Relaxed structures from a DFT study of N on O's site in Al2O3 (R-3c)

They can include metastable forms, forms that only their symmetry keeps from distorting, and reference structures, such as a clean host or a free molecule. Many lattices were held, and may come from another functional. Learned potentials proposed many of the starting structures, and made any amorphous part.

A supercell with the defect (76 Al, 1 N and 113 O atoms, charge +3), relaxed in r2SCAN:
190
Lattice="4.7596 10.9917 -4.3321 7.1393 -9.6178 -4.3321 -11.8989 -1.374 -4.3321" pbc="T T T"
Al 0.02 0.004 -11.092
Al 0.027 -2.762 -10.623
Al -2.366 1.38 -10.599
Al 2.384 1.379 -10.587
O -3.119 -5.362 -9.756
O 1.659 -2.847 -9.768
O -0.661 -1.267 -9.776
O 4.047 -1.258 -9.767
O 1.471 0.008 -9.752
O 6.226 0.003 -9.77
O 4.046 1.268 -9.768
O -0.941 -4.089 -9.74
O -3.145 -2.811 -9.694
O -3.291 -0.044 -9.72
O -0.732 1.246 -9.736
O -3.111 2.85 -9.745
O 1.649 2.86 -9.743
O -0.928 4.111 -9.735
O -3.109 5.38 -9.747
Al -2.235 -1.383 -9.015
Al -4.77 -5.516 -8.926
Al -0.007 -5.464 -8.892
Al 2.387 -1.373 -8.931
Al 7.139 -1.373 -8.912
Al 0.002 2.739 -8.896
Al -4.756 2.791 -8.902
Al 4.759 2.752 -8.913
Al -2.401 6.854 -8.889
Al -4.714 0.107 -8.553
Al -4.761 -8.253 -8.423
Al -2.392 -4.131 -8.437
Al 2.37 -4.118 -8.43
Al 0.017 0.014 -8.427
Al 4.755 -0.002 -8.443
Al 9.524 -0.002 -8.437
Al -2.37 4.122 -8.418
Al 2.381 4.107 -8.413
Al -4.766 8.25 -8.424
O -3.83 -9.618 -7.588
O -6.411 -8.361 -7.576
O -1.648 -8.355 -7.579
O -4.032 -6.77 -7.581
O 0.717 -6.73 -7.554
O -6.217 -5.501 -7.567
O -1.475 -5.481 -7.577
O 3.3 -5.488 -7.584
O -4.035 -4.275 -7.602
O 0.702 -4.209 -7.59
O 5.495 -4.232 -7.586
O -6.475 -2.662 -7.608
O -1.781 -2.587 -7.564
O 3.095 -2.636 -7.605
O 7.872 -2.628 -7.573
O 0.892 -1.374 -7.587
O 5.68 -1.365 -7.577
O 10.434 -1.37 -7.579
O -1.734 -0.152 -7.597
O 3.108 -0.115 -7.59
O 7.867 -0.114 -7.582
O -4.026 1.494 -7.581
O 0.724 1.477 -7.575
O 5.486 1.474 -7.584
O 10.245 1.478 -7.574
O -1.453 2.748 -7.58
O 3.307 2.73 -7.574
O 8.063 2.738 -7.576
O -6.215 2.759 -7.576
O -4.027 4.026 -7.581
O 0.735 3.996 -7.57
O 5.491 3.998 -7.58
O -6.406 5.614 -7.591
O -1.638 5.623 -7.585
O 3.115 5.599 -7.585
O 0.948 6.808 -7.553
O -3.82 6.886 -7.586
O -6.407 8.135 -7.604
O -1.62 8.181 -7.646
O -4.021 9.733 -7.598
O -6.191 -0.088 -7.3
O -4.276 -1.249 -7.194
Al -4.856 -2.966 -6.783
Al 4.746 -2.763 -6.771
Al 9.528 -2.753 -6.757
Al 2.375 1.36 -6.751
Al 7.13 1.367 -6.81
Al -2.374 9.63 -6.757
Al -7.156 -6.883 -6.738
Al -2.379 -6.87 -6.736
Al 2.378 -6.843 -6.727
Al -0.026 -2.742 -6.741
Al -2.372 1.395 -6.737
Al -4.753 5.519 -6.742
Al 0 5.457 -6.709
Al 4.761 5.489 -6.747
Al -7.157 1.502 -6.629
Al 2.382 -9.609 -6.255
Al -4.762 -5.572 -6.259
Al -0.012 -5.491 -6.252
Al 4.76 -5.506 -6.258
Al -7.343 -1.433 -6.328
Al 2.343 -1.395 -6.291
Al 7.133 -1.383 -6.265
N -5.352 -0.806 -6.269
Al -9.545 2.761 -6.252
Al -4.742 2.812 -6.252
Al 4.754 2.754 -6.267
Al 7.138 6.858 -6.265
Al -2.365 -1.357 -6.169
Al 0.016 2.745 -6.248
Al -2.377 6.861 -6.242
Al 2.391 6.855 -6.239
O 3.993 -1.545 -5.461
O 4.029 -9.734 -5.431
O 1.647 -8.136 -5.425
O 6.414 -8.135 -5.413
O -0.934 -6.865 -5.411
O 3.833 -6.87 -5.409
O -3.13 -5.601 -5.414
O 1.638 -5.607 -5.413
O 6.41 -5.614 -5.414
O -5.517 -3.957 -5.411
O -0.764 -3.994 -5.437
O 4.021 -4.032 -5.419
O -8.064 -2.767 -5.42
O 1.435 -2.756 -5.427
O -3.419 -2.714 -5.401
O 6.205 -2.748 -5.411
O -10.23 -1.488 -5.439
O -0.731 -1.481 -5.411
O -7.841 0.094 -5.43
O 1.669 0.108 -5.424
O 6.406 0.123 -5.364
O -3.067 0.152 -5.388
O -10.435 1.373 -5.414
O -0.902 1.374 -5.421
O 3.898 1.363 -5.37
O 1.68 2.628 -5.411
O 6.409 2.645 -5.406
O -7.905 2.665 -5.381
O -3.097 2.651 -5.417
O -0.72 4.23 -5.409
O 4.037 4.232 -5.416
O -5.501 4.269 -5.415
O -3.299 5.498 -5.421
O 1.464 5.491 -5.397
O 6.214 5.5 -5.418
O -0.725 6.765 -5.424
O 4.032 6.76 -5.417
O 1.642 8.359 -5.438
O 6.413 8.351 -5.427
O 3.837 9.616 -5.426
O -5.698 1.524 -5.349
Al 4.711 -0.123 -4.702
Al 4.762 -8.244 -4.582
Al -2.374 -4.15 -4.566
Al 2.356 -4.13 -4.584
Al -9.519 0.003 -4.569
Al 0.02 0.007 -4.571
Al -4.705 0.199 -4.56
Al -2.377 4.135 -4.571
Al 2.396 4.124 -4.57
Al 4.761 8.246 -4.59
Al 2.38 -6.87 -4.09
Al -0.01 -2.755 -4.095
Al 4.723 -2.816 -4.121
Al -2.33 1.402 -4.079
Al 2.383 1.395 -4.1
Al 0.012 5.492 -4.079
Al 4.759 5.505 -4.1
Al -7.145 1.413 -4.038
Al -4.684 -2.846 -3.947
O 0.908 -4.125 -3.258
O -1.676 -2.86 -3.273
O 3.092 -2.868 -3.262
O 0.715 -1.267 -3.263
O -4.056 -1.248 -3.324
O -6.194 -0.005 -3.321
O 3.306 -0.009 -3.297
O 0.742 1.262 -3.252
O 3.101 -5.388 -3.246
O -1.449 0.006 -3.249
O -4.005 1.293 -3.235
O 3.154 2.847 -3.234
O -1.636 2.872 -3.244
O 0.939 4.114 -3.243
O 3.118 5.381 -3.243
Al -2.373 -1.367 -2.418
Al 2.319 -1.42 -2.424
Al 0.009 2.744 -2.404
Al -0.002 0.006 -1.924
